Relaxed structures from a DFT study of interstitial H in amorphous In-Zn oxide (In:Zn = 1:5)

They can include metastable forms and reference structures, such as a clean host or a free molecule. Learned potentials proposed many of the starting structures, and made any amorphous part.

A periodic cell (HIn12O78Zn60, charge -1), relaxed in r2SCAN:
151
Lattice="12.3083 0 0 0 12.3083 0 0 0 12.3083" pbc="T T T"
Zn 7.348 6.137 0.014
Zn 9.753 7.743 0.039
O 2.806 4.945 0.093
O 0.475 0.249 0.167
O 9.42 5.634 0.237
O 1.407 9.568 0.16
Zn 8.587 10.928 0.229
Zn 6.149 0.004 0.268
Zn 6.334 2.834 0.66
Zn 9.399 1.971 0.841
O 0.377 6.581 1.019
O 3.398 8.121 1.036
Zn 11.265 11.678 1.037
O 3.062 1.453 1.135
Zn 3.139 10.043 1.229
O 4.885 11.007 1.32
Zn 3.062 3.379 1.417
O 4.923 3.954 1.352
In 0.061 8.565 1.594
O 8.031 3.045 1.727
In 2.414 6.33 1.655
Zn 5.209 7.526 1.684
Zn 1.454 0.469 1.811
In 11.961 4.74 1.92
Zn 8.734 4.838 1.885
O 9.992 8.009 1.914
O 6.045 1.093 2.042
O 10.417 0.848 2.101
O 7.103 6.08 2.052
O 8.293 10.796 2.177
O 11.769 10.34 2.434
Zn 6.426 10.474 2.386
O 1.824 4.415 2.517
O 2.528 11.283 2.623
In 4.266 0.256 2.671
Zn 5.57 4.968 2.858
Zn 8.106 7.554 2.88
O 6.313 8.589 2.871
Zn 9.819 9.666 2.91
O 4.157 6.34 2.989
Zn 11.449 2.237 3.058
Zn 9.071 12.28 3.164
Zn 7.014 2.277 3.256
O 1.415 8.169 3.29
O 0.532 0.91 3.497
O 8.937 5.153 3.821
O 12.083 5.616 3.957
Zn 2.087 9.943 3.984
Zn 11.975 11.45 4.039
O 5.875 3.566 4.217
H 8.233 4.627 4.224
O 5.731 11.162 4.34
O 8.106 1.11 4.353
Zn 1.462 4.546 4.411
Zn 3.162 7.236 4.359
O 10.119 11.091 4.381
O 8.807 8.466 4.496
Zn 5.601 9.126 4.572
O 3.671 0.905 4.72
Zn 0.339 7.285 4.722
Zn 10.597 4.772 4.781
O 10.905 2.808 4.891
O 3.603 9.048 4.854
In 1.639 0.942 5.316
O 1.193 11.143 5.298
Zn 7.152 12.124 5.401
Zn 4.677 2.445 5.476
O 2.055 6.124 5.458
Zn 9.295 2.034 5.559
O 1.552 3.037 5.558
Zn 8.547 7.089 5.755
O 11.8 8.627 5.817
Zn 4.575 11.796 5.816
Zn 6.347 4.365 5.959
In 9.801 9.761 5.954
O 8.033 3.374 6.304
O 10.112 5.927 6.259
O 5.741 8.637 6.438
O 5.845 1.085 6.455
Zn 12.162 2.794 6.451
O 7.225 5.96 6.561
O 8.026 10.912 6.628
O 4.501 3.996 6.689
Zn 3.76 8.887 6.799
Zn 0.536 10.025 6.838
Zn 2.924 5.198 6.947
Zn 11.039 7.405 7.168
O 11.126 10.97 7.224
O 0.83 1.167 7.391
O 9.259 1.254 7.352
Zn 5.857 6.995 7.425
In 8.979 4.732 7.523
O 9.273 8.232 7.465
Zn 6.536 10.021 7.521
Zn 7.352 1.903 7.603
O 4.619 11.008 7.618
O 10.972 3.706 7.701
O 3.724 6.954 7.708
O 2.175 9.436 7.809
Zn 9.389 11.731 7.862
Zn 5.073 0.513 8.341
O 0.127 6.839 8.262
O 1.805 4.259 8.352
Zn 12.26 4.922 8.407
Zn 1.883 7.617 8.448
Zn 12.188 12.117 8.545
Zn 1.918 2.264 8.608
Zn 10.299 2.202 8.688
Zn 4.652 3.58 8.653
O 6.589 3.387 8.761
O 3.81 1.807 8.991
O 6.839 0.558 9.124
O 7.098 9.429 9.249
Zn 3.306 10.399 9.193
O 6.361 6.809 9.288
O 8.968 5.574 9.418
In 8.582 7.782 9.416
Zn 4.335 6.827 9.64
O 0.251 10.629 9.708
O 9.403 11.305 9.727
O 11.414 1.118 9.829
Zn 6.973 5.022 9.756
Zn 7.459 11.246 9.944
O 4.097 4.916 9.995
O 9.005 2.679 10.117
O 4.084 8.781 10.212
Zn 7.06 2.179 10.35
Zn 12.104 6.997 10.32
O 12.022 4.995 10.413
O 1.807 6.988 10.357
Zn 10.856 10.076 10.398
In 1.957 4.743 10.525
O 10.551 8.072 10.522
O 3.007 11.657 10.628
Zn 9.682 0.715 10.703
O 1.766 2.528 10.69
In 10.05 4.346 11.018
In 6.075 8.739 11.036
In 3.472 1.303 11.18
Zn 1.2 11.139 11.283
Zn 0.042 1.893 11.428
O 7.988 7.86 11.469
Zn 2.63 8.304 11.522
O 5.544 1.595 11.559
O 6.746 4.372 11.562
O 6.806 10.65 11.713
Zn 4.802 5.026 11.921
O 8.377 0.619 12.114
O 5.482 6.957 12.115
O 10.913 2.88 12.269
O 10.376 10.365 12.267

A periodic cell (HIn12O78Zn60, charge -1), relaxed in HSE06:
151
Lattice="12.3083 0 0 0 12.3083 0 0 0 12.3083" pbc="T T T"
Zn 7.324 6.13 0.018
O 2.783 4.915 0.069
Zn 9.734 7.731 0.055
O 1.506 9.628 0.13
O 0.469 0.243 0.162
O 9.402 5.607 0.223
Zn 8.564 10.93 0.239
Zn 6.168 0.015 0.262
Zn 6.31 2.836 0.675
Zn 9.361 1.953 0.856
Zn 11.252 11.683 1.023
O 3.053 1.441 1.123
O 0.419 6.657 1.083
O 3.371 8.107 1.061
Zn 3.219 10.063 1.206
O 4.889 3.952 1.345
O 4.915 11.039 1.333
Zn 3.039 3.361 1.402
In 2.457 6.274 1.626
In 0.307 8.649 1.602
O 8.013 3.048 1.735
Zn 5.205 7.502 1.69
Zn 1.455 0.449 1.799
Zn 8.705 4.847 1.885
O 9.772 7.981 1.929
In 11.964 4.804 1.95
O 7.049 6.062 2.049
O 10.41 0.845 2.101
O 6.027 1.115 2.054
O 8.288 10.813 2.182
O 11.772 10.308 2.399
Zn 6.43 10.487 2.436
O 1.817 4.414 2.511
In 4.253 0.289 2.644
O 2.555 11.281 2.616
Zn 5.553 4.943 2.86
Zn 8.051 7.577 2.866
O 6.276 8.594 2.878
Zn 9.825 9.637 2.88
O 4.139 6.321 2.985
Zn 11.444 2.229 3.054
Zn 9.093 12.258 3.187
Zn 7.025 2.267 3.27
O 1.46 8.234 3.363
O 0.531 0.896 3.486
O 8.92 5.158 3.818
O 12.094 5.635 3.975
Zn 2.17 9.994 4.037
Zn 11.994 11.419 4.019
O 5.878 3.557 4.229
H 8.228 4.632 4.229
Zn 3.158 7.266 4.332
O 8.128 1.105 4.36
Zn 1.477 4.565 4.411
O 10.147 11.043 4.358
O 5.768 11.148 4.37
O 8.745 8.487 4.544
Zn 5.642 9.122 4.611
O 3.667 0.897 4.708
Zn 0.36 7.301 4.736
Zn 10.587 4.795 4.763
O 10.902 2.826 4.875
O 3.645 9.051 4.887
In 1.637 0.949 5.296
O 1.198 11.161 5.301
Zn 7.169 12.132 5.417
Zn 4.676 2.44 5.471
O 1.549 3.029 5.527
O 2.077 6.136 5.452
Zn 9.299 2.05 5.566
Zn 8.544 7.092 5.775
O 11.793 8.623 5.831
Zn 4.589 11.797 5.806
In 9.793 9.751 5.948
Zn 6.35 4.351 5.975
O 8.043 3.379 6.326
O 10.112 5.932 6.259
Zn 12.164 2.796 6.432
O 5.846 1.085 6.453
O 5.757 8.621 6.47
O 7.228 5.944 6.57
O 8.04 10.908 6.634
O 4.496 3.993 6.687
Zn 3.772 8.863 6.823
Zn 0.532 10.024 6.831
Zn 2.931 5.208 6.947
Zn 11.035 7.408 7.178
O 11.117 10.965 7.208
O 9.26 1.252 7.346
O 0.833 1.171 7.361
Zn 5.876 6.984 7.442
In 8.991 4.743 7.514
O 9.279 8.23 7.493
Zn 6.556 10.012 7.529
Zn 7.359 1.902 7.618
O 4.627 11.009 7.613
O 10.978 3.715 7.683
O 3.715 6.95 7.726
O 2.174 9.433 7.813
Zn 9.391 11.729 7.861
Zn 5.078 0.512 8.332
O 1.795 4.257 8.346
O 0.118 6.839 8.279
Zn 12.252 4.922 8.423
Zn 1.874 7.625 8.47
Zn 12.163 12.125 8.529
Zn 1.916 2.261 8.591
Zn 4.643 3.574 8.649
Zn 10.293 2.217 8.67
O 6.572 3.378 8.763
O 3.805 1.801 8.977
O 6.835 0.549 9.128
Zn 3.33 10.401 9.18
O 6.358 6.791 9.299
O 7.122 9.416 9.253
O 8.973 5.564 9.405
In 8.597 7.767 9.428
Zn 4.347 6.813 9.641
O 0.232 10.642 9.702
O 9.402 11.335 9.732
O 11.409 1.132 9.8
Zn 6.992 5.004 9.755
O 4.079 4.906 9.993
Zn 7.467 11.239 9.958
O 8.988 2.693 10.087
O 4.105 8.784 10.207
Zn 7.039 2.171 10.346
Zn 12.093 6.987 10.323
O 12.013 4.983 10.428
O 1.804 6.984 10.374
Zn 10.841 10.088 10.406
In 1.953 4.735 10.504
O 10.547 8.072 10.546
O 3.019 11.679 10.599
Zn 9.662 0.756 10.693
O 1.77 2.524 10.682
In 10.042 4.323 11.031
In 6.092 8.725 11.016
In 3.473 1.31 11.153
Zn 1.211 11.174 11.243
Zn 0.038 1.879 11.406
O 7.973 7.827 11.45
Zn 2.676 8.29 11.518
O 5.52 1.597 11.561
O 6.729 4.365 11.56
O 6.793 10.629 11.708
Zn 4.798 5.014 11.907
O 8.333 0.624 12.102
O 5.452 6.967 12.104
O 10.854 2.801 12.213
O 10.352 10.383 12.265

A periodic cell (In12O78Zn60), relaxed in r2SCAN:
150
Lattice="12.3083 0 0 0 12.3083 0 0 0 12.3083" pbc="T T T"
O 2.812 4.988 0.044
Zn 7.175 6.248 0.043
O 1.533 9.719 0.015
Zn 9.77 7.72 0.102
O 0.526 0.402 0.164
Zn 6.056 12.278 0.218
Zn 8.537 11.035 0.274
O 11.146 3.237 0.353
O 9.782 5.655 0.588
O 0.414 6.804 0.64
Zn 6.322 2.836 0.676
Zn 9.415 2.087 0.751
O 3.329 8.182 1.062
Zn 11.336 11.819 1.103
O 3.066 1.435 1.156
Zn 3.18 10.137 1.175
Zn 2.902 3.374 1.304
O 4.813 3.866 1.292
O 4.929 11.035 1.294
In 11.761 5.085 1.447
In 0.21 8.8 1.469
In 2.313 6.364 1.551
O 8.064 3.113 1.726
Zn 5.079 7.507 1.693
O 10.473 8.376 1.711
Zn 1.479 0.332 1.858
O 6.122 1.1 2.044
O 6.802 6.078 1.984
O 10.304 0.913 2.079
Zn 8.485 4.943 2.061
O 1.449 4.388 2.228
O 8.236 10.73 2.166
O 12.304 10.676 2.306
Zn 6.37 10.421 2.43
In 4.324 0.329 2.701
O 2.685 11.292 2.695
Zn 5.36 4.857 2.835
O 3.967 6.237 2.941
O 6.142 8.552 2.967
Zn 9.59 9.45 2.963
O 1.352 8.112 3.201
Zn 9.05 12.188 3.165
Zn 11.285 1.935 3.341
Zn 7.097 2.282 3.265
Zn 7.64 7.288 3.304
O 0.533 0.886 3.541
O 11.787 5.591 3.549
O 8.624 5.619 3.867
Zn 2.098 9.924 3.95
Zn 12.026 11.334 4.086
O 5.867 3.531 4.181
Zn 1.174 4.498 4.153
O 10.167 10.917 4.227
Zn 2.994 7.153 4.328
O 8.184 1.092 4.37
O 5.682 11.197 4.358
Zn 10.271 4.912 4.544
Zn 0.161 7.222 4.515
O 8.709 8.491 4.498
Zn 5.452 9.191 4.643
O 3.669 0.981 4.775
O 10.781 2.986 4.823
O 3.499 8.921 4.868
In 1.629 0.979 5.348
O 1.803 6.004 5.313
O 1.255 11.139 5.311
O 1.39 3.09 5.424
Zn 7.123 12.161 5.41
Zn 4.721 2.496 5.531
Zn 9.266 2.09 5.635
Zn 8.645 7.012 5.73
O 11.783 8.586 5.731
Zn 6.496 4.464 5.754
Zn 4.55 11.878 5.868
In 9.799 9.749 5.953
O 10.213 5.873 6.251
O 8.024 3.394 6.381
O 5.886 1.119 6.474
Zn 12.108 2.959 6.46
O 5.685 8.654 6.488
O 7.274 5.978 6.62
O 8.04 10.929 6.596
O 4.536 4.079 6.659
Zn 2.843 5.164 6.814
Zn 3.704 8.804 6.81
Zn 0.548 10.01 6.801
Zn 11.112 7.392 7.147
O 11.168 11.029 7.103
O 0.821 1.252 7.384
O 9.317 1.33 7.436
Zn 5.891 7.004 7.447
O 9.337 8.214 7.448
Zn 6.536 10.048 7.516
In 9.021 4.753 7.567
O 3.646 6.902 7.646
O 4.655 11.069 7.642
Zn 7.358 1.942 7.657
O 10.961 3.696 7.813
O 2.159 9.445 7.808
Zn 9.431 11.781 7.783
O 1.758 4.287 8.306
Zn 5.113 0.552 8.404
O 0.083 6.888 8.392
Zn 1.855 7.624 8.446
Zn 12.216 4.975 8.489
Zn 12.206 12.203 8.503
Zn 1.946 2.306 8.607
Zn 4.749 3.615 8.596
Zn 10.261 2.22 8.895
O 6.66 3.334 8.912
O 3.839 1.87 8.971
O 6.905 0.543 9.132
O 7.166 9.397 9.223
Zn 3.322 10.452 9.15
O 6.357 6.807 9.318
In 8.656 7.808 9.421
O 9.005 5.65 9.464
Zn 4.313 6.834 9.585
O 9.468 11.168 9.577
O 0.27 10.732 9.662
Zn 6.991 5.015 9.801
Zn 7.551 11.226 9.895
O 11.47 1.173 9.967
O 4.154 4.912 9.969
O 4.127 8.838 10.118
O 9.112 2.882 10.317
O 1.927 7.007 10.343
Zn 10.94 10.011 10.326
In 2.032 4.776 10.449
Zn 7.285 2.035 10.462
O 12.05 5.027 10.515
Zn 12.229 7.036 10.547
O 10.607 8.098 10.609
O 3.045 11.744 10.566
O 1.805 2.602 10.696
Zn 10.01 0.267 10.87
In 6.094 8.75 10.97
In 10.063 4.512 11.105
In 3.508 1.368 11.173
Zn 1.217 11.325 11.22
Zn 0.087 2.072 11.537
O 8.03 7.796 11.524
Zn 2.74 8.379 11.475
O 5.587 1.595 11.56
O 6.795 4.478 11.659
O 6.848 10.666 11.658
Zn 4.793 5.022 11.905
O 8.44 0.758 11.967
O 5.362 7.057 12.061
O 10.372 10.899 12.058
